Relaxed structures from a DFT study of a Si vacancy near the interface of Si4O5N2 on Si(001)

They can include metastable forms and reference structures, such as a clean host or a free molecule. Learned potentials proposed many of the starting structures, and made any amorphous part.

A periodic cell (H6N22O54Si153, charge -4), relaxed in r2SCAN:
235
Lattice="11.5491 0 0 0 11.5491 0 -0.5436 -0.5228 28.8671" pbc="T T T"
O 10.829 6.822 0.309
O 0.4 11.426 0.323
O 3.296 11.384 0.325
Si 9.301 4.006 0.435
O 5.058 6.043 0.576
Si 10.296 11.438 0.611
Si 2.197 3.608 0.698
Si 4.512 7.556 0.695
Si 4.93 11.267 0.665
Si 5.19 3.3 0.828
Si 2.226 7.654 1.044
Si 1.843 11.416 1.146
Si 9.458 6.246 1.299
Si 9.567 1.932 1.791
Si 9.593 9.43 1.837
O 5.501 8.09 1.871
Si 5.511 5.283 2.011
Si 1.788 5.592 2.041
Si 5.505 1.488 2.146
Si 1.842 1.889 2.267
Si 5.557 9.688 2.306
Si 1.801 9.495 2.409
Si 7.606 5.798 3.041
Si 7.62 1.817 3.239
Si 11.237 5.768 3.159
Si 7.707 9.732 3.301
Si 11.336 1.973 3.405
Si 3.676 5.612 3.478
Si 11.28 9.569 3.473
Si 3.715 1.786 3.638
Si 3.697 9.63 3.739
Si 7.574 3.862 4.533
Si 7.536 7.668 4.572
Si 11.331 3.92 4.706
Si 11.366 7.582 4.723
Si 7.595 -0.002 4.76
Si 11.37 -0.005 4.76
Si 3.71 3.764 4.899
Si 3.715 7.566 4.856
Si 3.654 -0.039 5.056
Si 1.702 3.8 6.144
Si 5.72 3.802 6.098
Si 9.416 3.806 6.071
Si 1.728 7.605 6.134
Si 5.696 7.622 6.107
Si 9.421 7.604 6.056
Si 1.666 -0.031 6.238
Si 5.69 -0.044 6.19
Si 9.478 -0.031 6.156
Si 1.719 1.896 7.549
Si 5.664 1.884 7.51
Si 9.459 1.892 7.498
Si 1.749 5.706 7.531
Si 5.673 5.707 7.495
Si 9.428 5.712 7.48
Si 1.719 9.54 7.5
Si 5.645 9.544 7.498
Si 9.456 9.539 7.455
Si 3.699 1.855 8.846
Si 3.671 9.555 8.831
Si 7.553 1.838 8.896
Si 11.363 1.857 8.908
Si 3.714 5.701 8.864
Si 7.551 5.698 8.909
Si 11.358 5.696 8.885
Si 11.363 9.545 8.87
Si 7.558 9.551 8.872
Si 3.679 -0.086 10.225
Si 3.698 3.749 10.227
Si 7.535 3.748 10.248
Si -0.166 7.644 10.246
Si 3.677 7.652 10.226
Si -0.171 -0.089 10.272
Si 7.538 -0.094 10.279
Si -0.165 3.761 10.267
Si 7.546 7.645 10.252
Si 1.778 -0.11 11.641
Si 5.576 -0.107 11.624
Si 1.783 3.711 11.605
Si 5.609 3.74 11.599
Si 9.448 3.697 11.598
Si 1.764 7.608 11.618
Si 5.598 7.706 11.583
Si 9.474 7.66 11.606
Si 9.466 -0.101 11.658
Si 5.554 5.739 12.832
Si 9.494 5.667 12.829
Si 1.766 5.639 12.94
Si 1.761 1.803 13.039
Si 5.569 1.806 12.991
Si 9.451 1.806 13.046
Si 1.816 9.513 13.038
Si 9.456 9.544 13.065
Si 5.624 9.573 13.086
Si 7.527 5.803 14.046
Si -0.197 5.485 14.248
Si 3.706 5.71 14.304
Si -0.175 1.749 14.438
Si 3.691 1.849 14.431
Si 7.483 1.76 14.379
Si -0.136 9.457 14.39
Si 3.714 9.492 14.51
Si 7.561 9.649 14.521
Si 7.332 3.89 15.299
Si -0.121 7.401 15.54
Si 7.531 7.566 15.599
Si 3.625 3.839 15.749
Si -0.196 -0.202 15.813
Si 3.742 -0.073 15.812
Si -0.246 3.657 15.832
Si 3.738 7.507 15.874
Si 7.628 0.001 16.055
Si 9.078 3.873 16.754
Si 5.635 4.47 16.812
Si 9.486 7.105 16.779
Si 1.692 6.888 16.917
Si 1.747 0.199 17.022
Si 5.787 6.811 16.953
H 1.718 1.693 17.096
Si 1.712 4.403 17.062
Si 5.586 -0.034 17.312
N 9.287 5.442 17.436
Si 9.674 -0.027 17.489
O 8.316 2.783 17.817
O 1.386 7.841 18.247
O 5.38 10.128 18.25
O 6.043 3.959 18.373
N 9.76 7.643 18.439
N 5.65 1.348 18.455
O 6.292 6.997 18.528
O 9.462 10.249 18.496
O 10.228 1.096 18.602
Si 6.905 2.606 18.621
O 1.985 3.729 18.568
Si 9.691 6.017 18.965
Si 1.846 -0.056 19.355
Si 9.379 8.943 19.439
O 11.116 5.455 19.506
N 3.56 -0.107 19.642
O 3.431 8.665 19.604
Si 4.442 9.943 19.582
Si 1.818 8.369 19.696
Si 4.537 1.321 19.809
Si 7.135 7.067 19.908
N 1.047 1.488 19.973
Si 1.917 3.045 20.038
Si 10.875 1.301 20.086
O 7.398 2.303 20.132
N 7.801 8.668 20.064
N 1.191 9.984 20.057
N 8.482 5.931 20.157
N 3.473 2.517 20.604
O 1.358 7.105 20.706
O 10.373 9.017 20.778
O 7.565 -0.313 20.881
O 10.142 2.475 20.942
Si 0.436 5.709 20.856
O 5.416 9.707 20.858
O 10.661 -0.015 21.005
O 1.315 4.295 20.999
H 6.142 6.835 20.96
Si 7.021 9.729 21.136
Si -0.076 10.153 21.206
Si 7.035 1.18 21.263
N 5.356 1.145 21.369
Si 9.01 5.656 21.765
H 2.875 0.483 22.091
Si 3.857 1.571 22.096
N 10.743 5.879 22.077
O 8.63 4.153 22.24
Si 9.241 2.663 22.301
O 7.963 1.668 22.493
O 8.103 6.703 22.602
O 7.325 9.255 22.672
O 0.59 10.2 22.693
O 5.658 7.422 23.432
Si 7.248 7.805 23.415
O 10.152 2.405 23.598
O 3.924 1.96 23.68
H 1.188 4.63 23.769
Si 10.932 6.106 23.787
O 10.776 7.661 24.237
Si 1.005 10.755 24.191
H 7.083 4.32 24.339
N 0.851 5.409 24.319
O 2.506 -0.171 24.4
O 3.247 8.056 24.397
O 0.012 0.421 24.527
O 9.612 5.45 24.484
Si 4.728 7.475 24.761
Si 10.509 1.567 24.937
Si 3.582 0.936 24.951
N 7.845 7.683 25.017
N 7.088 4.893 25.17
N 0.865 9.389 25.211
O 4.934 0.172 25.418
O 4.588 5.97 25.379
Si 8.373 6.004 25.397
Si 10.903 8.646 25.533
O 9.232 0.836 25.614
Si 2.203 8.424 25.607
O 9.812 9.827 25.602
O -0.35 2.631 25.921
N 5.403 8.558 25.91
Si 1.327 5.464 25.985
N 7.296 10.44 26.148
O 3.026 1.838 26.171
Si 5.714 5.07 26.177
O 1.809 6.988 26.247
Si 7.091 8.701 26.221
O 2.453 4.363 26.342
Si 8.912 10.964 26.355
Si 5.941 -0.154 26.689
N 5.063 3.588 26.749
O 2.956 9.329 26.695
O 10.871 7.795 26.91
Si 3.384 3.212 27.02
N -0.015 5.14 26.998
N 8.857 6.032 27.008
Si 4.452 9.075 27.23
O 6.484 1.251 27.277
Si -0.385 3.481 27.303
O 6.274 5.948 27.41
Si 10.426 6.341 27.567
O 7.481 8.182 27.72
O 9.224 -0.488 27.923
Si 6.049 2.701 27.913
N 5.081 10.52 27.913
O 9.767 3.29 28.021
Si 7.629 6.549 28.143
O 0.691 2.803 28.277
O 4.371 7.862 28.251
O 7.37 3.453 28.405
H 1.112 7.367 28.571
N 3.174 2.986 28.73

A periodic cell (H6N22O54Si153, charge -4), relaxed in r2SCAN:
235
Lattice="11.5491 0 0 0 11.5491 0 -0.5436 -0.5228 28.8671" pbc="T T T"
O 6.735 3.66 0.011
O 10.422 4.512 0.002
O 10.829 7.461 0.089
O 3.295 11.31 0.325
O 0.386 11.391 0.298
Si 10.285 11.514 0.516
O 5.197 6.006 0.642
Si 4.943 11.255 0.62
Si 2.33 3.576 0.659
Si 4.582 7.496 0.666
Si 5.348 3.403 0.818
Si 9.435 7.214 1.006
Si 2.294 7.549 1.043
Si 1.838 11.362 1.123
Si 9.745 4.887 1.593
O 5.593 8.092 1.791
Si 9.624 2.025 1.878
Si 9.518 9.482 1.931
Si 5.572 1.49 2.047
Si 5.546 5.262 2.13
Si 1.922 5.485 2.074
Si 1.891 1.832 2.231
Si 5.553 9.667 2.279
Si 1.81 9.411 2.36
Si 7.65 1.681 3.246
Si 7.687 5.435 3.16
Si 11.416 5.398 3.264
Si 11.402 1.783 3.432
Si 7.64 9.59 3.392
Si 11.321 9.383 3.477
Si 3.785 1.724 3.573
Si 3.74 5.582 3.562
Si 3.697 9.552 3.714
Si 7.598 7.461 4.576
Si 7.55 3.627 4.676
Si 11.362 7.372 4.695
Si 11.439 3.651 4.838
Si 7.626 11.439 4.794
Si 11.41 11.37 4.777
Si 3.76 3.663 4.908
Si 3.737 7.522 4.895
Si 3.699 11.446 5.013
Si 9.458 3.661 6.125
Si 1.735 7.479 6.135
Si 5.736 7.498 6.118
Si 9.453 7.474 6.079
Si 5.715 3.65 6.187
Si 1.796 3.652 6.22
Si 1.723 11.39 6.231
Si 5.708 11.388 6.201
Si 9.516 11.401 6.177
Si 9.489 1.763 7.545
Si 5.683 5.596 7.524
Si 9.456 5.588 7.508
Si 1.742 9.423 7.502
Si 5.678 9.426 7.509
Si 9.487 9.424 7.468
Si 1.76 1.745 7.59
Si 5.669 1.739 7.567
Si 1.779 5.596 7.555
Si 3.696 9.447 8.836
Si 3.718 1.727 8.902
Si 7.574 1.735 8.93
Si -0.154 1.757 8.939
Si -0.163 5.609 8.908
Si 3.734 5.613 8.896
Si 7.57 5.609 8.928
Si -0.157 9.462 8.882
Si 7.586 9.461 8.886
Si 3.709 3.655 10.248
Si 3.691 7.567 10.248
Si -0.153 -0.179 10.3
Si -0.147 3.676 10.284
Si 7.546 3.663 10.266
Si -0.145 7.567 10.259
Si 7.561 7.562 10.269
Si 3.687 11.347 10.259
Si 7.555 11.36 10.306
Si 5.589 -0.177 11.647
Si 9.461 3.637 11.61
Si 1.795 3.652 11.626
Si 5.618 3.678 11.619
Si 1.776 7.556 11.639
Si 9.492 7.606 11.618
Si 5.612 7.651 11.599
Si 1.79 -0.178 11.671
Si 9.481 -0.163 11.68
Si 9.502 5.613 12.836
Si 5.553 5.688 12.844
Si 5.567 1.748 13.007
Si 1.771 5.589 12.953
Si 1.762 1.751 13.055
Si 9.457 1.755 13.059
Si 1.816 9.461 13.07
Si 5.627 9.52 13.112
Si 9.461 9.493 13.084
Si 7.531 5.777 14.043
Si -0.193 5.461 14.259
Si 3.704 5.686 14.317
Si 7.486 1.734 14.386
Si 3.685 1.824 14.446
Si -0.136 9.439 14.414
Si -0.17 1.728 14.454
Si 3.714 9.472 14.536
Si 7.564 9.634 14.532
Si 7.328 3.87 15.297
Si -0.117 7.383 15.547
Si 7.525 7.551 15.588
Si -0.194 -0.21 15.832
Si 3.729 -0.086 15.834
Si -0.251 3.643 15.847
Si 3.615 3.82 15.762
Si 3.723 7.488 15.886
Si 7.628 -0.007 16.067
Si 9.074 3.886 16.751
Si 5.628 4.463 16.809
Si 9.483 7.117 16.775
Si 5.779 6.806 16.941
Si 1.679 6.907 16.958
Si 1.737 0.18 17.062
H 1.714 1.676 17.122
Si 1.704 4.409 17.076
Si 5.583 -0.02 17.318
N 9.281 5.457 17.424
Si 9.683 0.019 17.506
O 8.309 2.799 17.807
O 5.355 10.138 18.238
O 1.361 7.9 18.26
O 6.038 3.973 18.371
N 9.763 7.664 18.431
N 5.661 1.361 18.46
O 6.285 7.01 18.505
O 9.504 10.282 18.499
O 10.223 1.184 18.588
Si 6.909 2.626 18.627
O 1.976 3.726 18.57
Si 9.686 6.034 18.955
Si 1.832 -0.034 19.406
Si 9.385 8.97 19.434
O 11.117 5.465 19.475
N 3.555 -0.073 19.645
O 3.401 8.702 19.611
Si 4.42 9.971 19.575
Si 1.789 8.406 19.727
Si 4.545 1.347 19.814
Si 7.13 7.098 19.884
N 1.035 1.511 20.003
Si 1.919 3.061 20.049
N 7.79 8.706 20.017
Si 10.854 1.365 20.091
O 7.423 2.352 20.133
N 8.467 5.949 20.131
N 1.179 10.02 20.147
N 3.479 2.545 20.595
O 1.341 7.119 20.705
O 7.562 -0.261 20.824
Si 0.422 5.72 20.836
O 10.355 9.047 20.794
O 5.41 9.746 20.834
O 10.552 0.012 20.904
H 6.124 6.877 20.923
O 10.191 2.52 21.035
O 1.313 4.318 20.99
Si 7.017 9.784 21.082
Si -0.147 10.235 21.236
Si 7.064 1.227 21.265
N 5.381 1.201 21.368
Si 8.98 5.685 21.748
N 10.723 5.886 22.036
H 2.935 0.507 22.092
Si 3.882 1.624 22.098
O 8.604 4.191 22.242
Si 9.258 2.724 22.38
O 8.009 1.68 22.498
O 8.066 6.773 22.524
O 7.319 9.323 22.613
O 0.389 10.503 22.753
O 5.571 7.549 23.318
Si 7.176 7.863 23.319
O 3.918 2.058 23.661
Si 10.922 6.183 23.729
O 10.101 2.572 23.753
H 1.082 4.613 23.817
O 10.799 7.785 24.016
O 2.393 0.013 24.348
N 0.78 5.423 24.343
O 3.132 8.174 24.3
Si 0.875 11.003 24.257
O 9.582 5.595 24.433
H 7.217 4.186 24.583
Si 4.616 7.577 24.635
O -0.03 0.685 24.816
Si 3.517 1.046 24.926
N 6.975 5.105 24.926
N 7.766 7.779 24.917
Si 10.338 1.764 25.157
N 0.793 9.55 25.154
O 4.484 6.087 25.262
Si 8.295 6.117 25.283
Si 10.827 8.794 25.302
O 4.796 0.163 25.368
O 9.707 9.947 25.383
Si 2.102 8.524 25.532
O 9.04 0.903 25.573
N 5.292 8.619 25.814
Si 5.631 5.164 26.011
Si 1.26 5.522 26.015
N 7.191 10.512 26.038
O 2.957 1.942 26.137
Si 6.973 8.804 26.07
O 1.702 7.081 26.155
Si 8.803 11.006 26.254
O 10.636 2.794 26.364
O 2.398 4.461 26.441
N 5.044 3.663 26.502
Si 5.819 -0.131 26.632
O 10.782 7.926 26.643
O 2.873 9.354 26.669
N 8.784 6.142 26.904
Si 3.45 3.297 26.956
N -0.088 5.284 27.063
Si 4.369 9.055 27.182
O 6.256 1.242 27.269
Si 6.653 2.892 27.27
O 6.189 6.032 27.295
Si 10.358 6.553 27.393
O 7.37 8.324 27.573
Si 10.965 3.735 27.681
O 9.213 11.017 27.825
Si 7.522 6.713 27.944
N 5.035 10.47 27.871
O 4.294 7.814 28.188
O 0.681 2.947 28.327
H 1.216 7.21 28.55
N 3.329 2.985 28.683

A periodic cell (H6N22O54Si153, charge -3, net moment 1 μB), relaxed in r2SCAN:
235
Lattice="11.5491 0 0 0 11.5491 0 -0.5436 -0.5228 28.8671" pbc="T T T"
O 10.827 6.826 0.311
O 0.4 11.425 0.333
O 3.298 11.383 0.335
Si 9.301 4.01 0.432
O 5.059 6.044 0.58
Si 10.296 11.436 0.609
Si 2.195 3.607 0.697
Si 4.513 7.557 0.698
Si 4.933 11.265 0.665
Si 5.187 3.3 0.826
Si 2.225 7.653 1.045
Si 1.844 11.414 1.151
Si 9.453 6.254 1.289
Si 9.568 1.934 1.792
Si 9.593 9.426 1.84
O 5.494 8.086 1.885
Si 5.51 5.282 2.012
Si 1.788 5.591 2.042
Si 5.505 1.49 2.148
Si 1.843 1.888 2.271
Si 5.556 9.687 2.309
Si 1.8 9.493 2.413
Si 7.609 5.798 3.042
Si 7.62 1.818 3.241
Si 11.236 5.768 3.16
Si 7.706 9.729 3.304
Si 11.336 1.973 3.407
Si 3.675 5.611 3.479
Si 11.279 9.566 3.475
Si 3.716 1.784 3.641
Si 3.696 9.63 3.743
Si 7.578 3.862 4.535
Si 7.536 7.666 4.572
Si 11.333 3.921 4.706
Si 11.367 7.58 4.724
Si 7.593 -0.002 4.76
Si 11.368 -0.006 4.759
Si 3.713 3.763 4.9
Si 3.716 7.565 4.856
Si 3.652 -0.039 5.059
Si 1.704 3.8 6.144
Si 5.722 3.8 6.099
Si 9.419 3.806 6.073
Si 1.729 7.604 6.134
Si 5.696 7.621 6.107
Si 9.42 7.603 6.056
Si 1.664 -0.03 6.238
Si 5.69 -0.044 6.19
Si 9.477 -0.031 6.156
Si 5.665 1.883 7.511
Si 9.459 1.89 7.501
Si 1.751 5.707 7.534
Si 5.674 5.707 7.497
Si 9.427 5.712 7.482
Si 1.718 9.54 7.499
Si 5.645 9.543 7.499
Si 9.455 9.539 7.456
Si 1.718 1.895 7.55
Si 3.699 1.856 8.845
Si 3.67 9.556 8.826
Si 7.553 1.839 8.897
Si 11.364 1.856 8.909
Si 3.715 5.701 8.865
Si 7.551 5.697 8.911
Si 11.358 5.696 8.885
Si 7.557 9.55 8.872
Si 11.363 9.544 8.868
Si 3.678 -0.086 10.221
Si 3.699 3.749 10.227
Si 7.535 3.748 10.248
Si -0.166 7.645 10.245
Si 3.676 7.655 10.222
Si -0.17 -0.092 10.27
Si 7.538 -0.094 10.278
Si -0.167 3.761 10.266
Si 7.546 7.644 10.253
Si 1.779 -0.111 11.641
Si 5.575 -0.105 11.623
Si 1.782 3.713 11.606
Si 5.609 3.74 11.602
Si 9.447 3.699 11.599
Si 1.762 7.609 11.621
Si 5.596 7.708 11.584
Si 9.474 7.658 11.608
Si 9.466 -0.101 11.655
Si 5.552 5.742 12.834
Si 9.492 5.666 12.831
Si 1.766 5.639 12.943
Si 1.759 1.803 13.038
Si 5.571 1.806 12.993
Si 9.451 1.807 13.043
Si 1.814 9.514 13.044
Si 9.457 9.545 13.061
Si 5.623 9.574 13.085
Si 7.526 5.807 14.043
Si -0.199 5.483 14.246
Si 3.705 5.71 14.302
Si -0.175 1.748 14.433
Si 3.688 1.849 14.428
Si 7.485 1.76 14.376
Si -0.139 9.459 14.39
Si 3.717 9.494 14.509
Si 7.562 9.653 14.512
Si 7.336 3.891 15.293
Si -0.12 7.401 15.537
Si 7.535 7.573 15.597
Si 3.625 3.84 15.747
Si -0.191 -0.201 15.813
Si 3.741 -0.072 15.811
Si -0.249 3.652 15.831
Si 3.742 7.507 15.872
Si 7.625 0.007 16.055
Si 9.076 3.875 16.755
Si 5.636 4.47 16.809
Si 9.49 7.103 16.784
Si 1.695 6.892 16.921
Si 1.75 0.197 17.025
Si 5.791 6.818 16.956
H 1.728 1.694 17.079
Si 1.714 4.396 17.067
Si 5.582 -0.031 17.316
N 9.29 5.442 17.433
Si 9.674 -0.028 17.493
O 8.313 2.778 17.804
O 1.387 7.841 18.245
O 5.377 10.127 18.24
N 5.647 1.352 18.449
O 6.047 3.962 18.364
N 9.762 7.643 18.436
O 6.295 6.994 18.525
O 9.458 10.242 18.485
O 10.23 1.097 18.595
Si 6.905 2.605 18.619
O 1.987 3.725 18.567
Si 9.693 6.017 18.969
Si 1.846 -0.056 19.36
Si 9.378 8.942 19.44
O 11.12 5.456 19.501
N 3.561 -0.106 19.635
O 3.431 8.665 19.594
Si 4.442 9.943 19.579
Si 1.819 8.369 19.699
Si 4.536 1.323 19.81
Si 7.135 7.066 19.912
N 1.047 1.487 19.968
Si 1.918 3.043 20.042
Si 10.874 1.301 20.085
O 7.401 2.301 20.125
N 7.799 8.667 20.06
N 1.192 9.984 20.055
N 8.483 5.93 20.156
N 3.473 2.516 20.603
O 1.358 7.104 20.703
O 10.374 9.016 20.773
O 7.566 -0.313 20.873
O 10.141 2.475 20.938
Si 0.435 5.709 20.857
O 5.417 9.707 20.851
O 10.658 -0.018 20.996
O 1.314 4.295 20.994
H 6.136 6.832 20.956
Si 7.021 9.729 21.136
Si -0.076 10.152 21.208
Si 7.038 1.179 21.261
N 5.358 1.147 21.364
Si 9.01 5.655 21.768
H 2.881 0.481 22.088
Si 3.862 1.57 22.099
N 10.743 5.88 22.076
O 8.63 4.152 22.237
Si 9.243 2.663 22.301
O 7.966 1.666 22.489
O 8.1 6.705 22.596
O 7.325 9.255 22.669
O 0.589 10.202 22.692
O 5.657 7.425 23.432
Si 7.246 7.806 23.416
O 10.155 2.404 23.596
O 3.929 1.958 23.681
H 1.178 4.62 23.778
Si 10.933 6.107 23.788
O 10.777 7.661 24.238
Si 1.007 10.755 24.192
H 7.082 4.317 24.343
N 0.85 5.408 24.32
O 2.508 -0.172 24.398
O 3.247 8.058 24.399
O 0.014 0.421 24.528
O 9.61 5.451 24.48
Si 4.728 7.477 24.762
Si 10.511 1.568 24.938
Si 3.582 0.934 24.953
N 7.845 7.683 25.017
N 7.088 4.893 25.172
N 0.866 9.39 25.212
O 4.935 0.171 25.422
O 4.588 5.971 25.381
Si 8.373 6.004 25.395
Si 10.904 8.647 25.534
O 9.234 0.837 25.616
Si 2.203 8.424 25.608
O 9.812 9.827 25.603
O -0.349 2.633 25.921
N 5.404 8.557 25.913
Si 1.326 5.465 25.986
O 3.026 1.837 26.172
Si 5.713 5.072 26.177
O 1.808 6.989 26.249
Si 7.092 8.702 26.221
N 7.297 10.441 26.151
O 2.451 4.362 26.345
Si 8.913 10.965 26.354
Si 5.942 -0.153 26.69
O 2.955 9.327 26.702
N 5.062 3.589 26.752
O 10.872 7.796 26.912
Si 3.383 3.212 27.018
N -0.015 5.14 27.003
N 8.857 6.032 27.008
Si 4.452 9.076 27.232
O 6.484 1.252 27.282
Si -0.388 3.482 27.303
O 6.273 5.947 27.413
Si 10.426 6.342 27.566
O 7.482 8.184 27.722
O 9.226 -0.488 27.925
Si 6.048 2.701 27.912
N 5.082 10.521 27.917
O 9.762 3.292 28.019
Si 7.629 6.551 28.138
O 0.68 2.8 28.285
O 4.377 7.869 28.262
O 7.365 3.455 28.415
H 1.109 7.367 28.573
N 3.171 2.986 28.731

A periodic cell (H6N22O54Si153, charge -3, net moment 1 μB), relaxed in r2SCAN:
235
Lattice="11.5491 0 0 0 11.5491 0 -0.5436 -0.5228 28.8671" pbc="T T T"
O 6.687 3.606 0.062
O 10.85 7.201 0.158
O 0.396 11.441 0.308
O 3.308 11.371 0.325
Si 10.294 0.014 0.556
Si 2.255 3.611 0.644
Si 4.953 11.302 0.62
O 5.199 6.054 0.674
Si 4.578 7.546 0.688
Si 5.281 3.441 0.902
Si 9.419 7.199 1.042
Si 2.273 7.6 1.028
Si 1.846 11.415 1.127
Si 9.624 2.089 1.848
O 5.529 8.124 1.875
Si 9.543 9.503 1.901
Si 5.559 1.52 2.101
Si 9.422 5.095 2.087
Si 1.813 5.546 2.062
Si 1.87 1.884 2.245
Si 5.479 5.33 2.184
Si 5.546 9.719 2.302
Si 1.812 9.462 2.363
Si 7.661 1.757 3.265
Si 11.375 1.865 3.437
Si 11.353 5.539 3.396
Si 7.52 5.591 3.397
Si 7.652 9.657 3.382
Si 11.319 9.45 3.487
Si 3.752 1.774 3.602
Si 3.634 5.636 3.574
Si 3.683 9.618 3.734
Si 7.534 7.604 4.687
Si 7.609 -0.046 4.802
Si 7.507 3.664 4.752
Si 11.367 7.488 4.784
Si 11.392 11.445 4.777
Si 3.724 3.719 4.93
Si 11.419 3.716 4.874
Si 3.701 7.582 4.913
Si 3.669 -0.048 5.043
Si 9.432 7.549 6.13
Si 5.687 -0.113 6.214
Si 9.5 -0.095 6.185
Si 5.666 3.692 6.234
Si 9.439 3.712 6.161
Si 1.729 7.561 6.196
Si 5.673 7.573 6.18
Si 1.692 -0.103 6.252
Si 1.771 3.7 6.253
Si 9.437 5.644 7.536
Si 1.73 9.495 7.547
Si 9.467 9.493 7.506
Si 1.739 1.79 7.617
Si 5.638 1.775 7.595
Si 9.472 1.805 7.567
Si 5.659 5.648 7.557
Si 1.765 5.65 7.583
Si 5.637 9.495 7.552
Si 3.694 1.757 8.927
Si 7.553 1.77 8.943
Si 7.551 5.649 8.949
Si 11.369 5.649 8.928
Si 3.713 5.653 8.926
Si 3.671 9.502 8.881
Si 7.559 9.506 8.909
Si 11.373 9.509 8.911
Si 11.377 1.792 8.961
Si 3.672 -0.16 10.295
Si -0.165 -0.142 10.323
Si 7.538 -0.149 10.325
Si -0.162 3.711 10.297
Si 3.696 3.687 10.262
Si 7.533 3.696 10.274
Si -0.159 7.604 10.276
Si 3.675 7.608 10.271
Si 7.546 7.599 10.283
Si 1.782 3.67 11.636
Si 5.609 3.697 11.627
Si 9.447 3.658 11.618
Si 9.476 7.624 11.631
Si 5.6 7.673 11.616
Si 1.774 -0.159 11.695
Si 5.578 -0.152 11.668
Si 9.466 -0.141 11.693
Si 1.759 7.574 11.658
Si 9.491 5.628 12.842
Si 5.549 5.704 12.849
Si 5.568 1.771 13.018
Si 1.761 5.6 12.963
Si 1.755 1.769 13.066
Si 9.449 1.775 13.064
Si 1.809 9.474 13.084
Si 5.623 9.534 13.121
Si 9.454 9.508 13.088
Si 7.524 5.781 14.048
Si -0.204 5.45 14.256
Si 3.701 5.684 14.312
Si 7.483 1.737 14.391
Si 3.684 1.826 14.444
Si -0.146 9.432 14.414
Si -0.179 1.726 14.45
Si 3.713 9.47 14.536
Si 7.561 9.634 14.533
Si 7.327 3.869 15.296
Si -0.125 7.371 15.537
Si 7.525 7.551 15.594
Si -0.194 -0.219 15.821
Si 3.735 -0.088 15.824
Si -0.259 3.629 15.845
Si 3.614 3.818 15.755
Si 3.729 7.483 15.879
Si 7.625 -0.007 16.067
Si 9.066 3.862 16.755
Si 5.623 4.457 16.803
Si 9.482 7.09 16.771
Si 5.776 6.802 16.942
Si 1.683 6.877 16.927
Si 1.743 0.188 17.031
H 1.722 1.685 17.07
Si 1.703 4.385 17.067
Si 5.58 -0.031 17.316
N 9.279 5.433 17.419
Si 9.677 -0.023 17.491
O 8.301 2.772 17.805
O 1.372 7.85 18.232
O 5.361 10.12 18.223
N 5.646 1.349 18.45
O 6.032 3.963 18.36
N 9.767 7.636 18.416
O 6.278 6.988 18.506
O 9.482 10.242 18.473
O 10.223 1.117 18.58
Si 6.893 2.612 18.62
O 1.979 3.712 18.559
Si 9.69 6.011 18.95
Si 1.834 -0.054 19.363
Si 9.382 8.937 19.419
O 11.119 5.445 19.469
N 3.552 -0.102 19.626
O 3.415 8.668 19.582
Si 4.424 9.945 19.561
Si 1.804 8.372 19.689
Si 4.531 1.323 19.807
Si 7.128 7.072 19.884
N 1.035 1.486 19.97
Si 1.91 3.04 20.037
N 7.79 8.679 20.009
N 1.177 9.986 20.049
Si 10.86 1.312 20.078
O 7.384 2.343 20.132
N 8.472 5.933 20.125
N 3.469 2.521 20.588
O 1.35 7.1 20.682
O 7.553 -0.279 20.797
Si 0.427 5.705 20.831
O 10.364 9.011 20.76
O 5.411 9.718 20.822
O 10.138 2.487 20.939
H 6.126 6.849 20.926
O 10.619 -0.019 20.957
O 1.306 4.293 20.979
Si 7.019 9.763 21.067
Si 7.035 1.2 21.25
Si -0.101 10.164 21.191
N 5.355 1.158 21.363
Si 8.993 5.664 21.74
N 10.728 5.884 22.032
H 2.89 0.491 22.079
Si 3.855 1.593 22.089
O 8.6 4.166 22.213
Si 9.238 2.685 22.304
O 7.977 1.662 22.477
O 8.063 6.73 22.53
O 7.336 9.307 22.598
O 0.559 10.262 22.671
O 5.61 7.52 23.335
Si 7.212 7.854 23.318
O 10.142 2.486 23.611
O 3.898 2.019 23.658
Si 10.937 6.151 23.735
H 1.046 4.552 23.807
O 10.791 7.73 24.108
H 7.05 4.418 24.22
Si 0.971 10.833 24.166
N 0.824 5.411 24.295
O 3.184 8.157 24.324
O 2.468 -0.1 24.362
O 9.588 5.531 24.407
O -0.019 0.495 24.508
Si 4.667 7.577 24.656
Si 3.544 0.989 24.922
N 7.814 7.764 24.909
Si 10.501 1.656 24.967
N 7.03 5.028 25.023
N 0.843 9.464 25.175
O 4.524 6.078 25.284
Si 8.342 6.09 25.289
O 4.878 0.179 25.35
Si 10.877 8.721 25.409
O 9.775 9.893 25.501
O 9.206 0.905 25.595
Si 2.156 8.463 25.568
N 5.352 8.631 25.823
O -0.372 2.681 25.978
Si 5.656 5.166 26.035
Si 1.28 5.471 25.978
N 7.271 10.517 26.03
Si 7.043 8.805 26.062
O 3.017 1.872 26.166
O 1.772 7.012 26.169
Si 8.889 11.021 26.29
O 2.445 4.415 26.372
N 5.05 3.646 26.539
Si 5.903 -0.13 26.598
O 2.922 9.306 26.704
O 10.854 7.854 26.758
N 8.81 6.146 26.901
Si 3.416 3.256 26.976
N -0.062 5.187 26.99
O 6.453 1.273 27.142
Si 4.437 9.082 27.196
Si 6.448 2.89 27.347
O 6.233 5.98 27.329
Si 10.968 3.53 27.4
Si 10.403 6.42 27.428
O 7.395 8.315 27.572
O 9.2 -0.494 27.876
Si 7.567 6.709 27.949
N 5.073 10.54 27.861
O 9.58 3.444 28.077
O 4.413 7.867 28.239
O 0.682 2.925 28.282
H 1.191 7.287 28.54
N 3.305 3.024 28.714
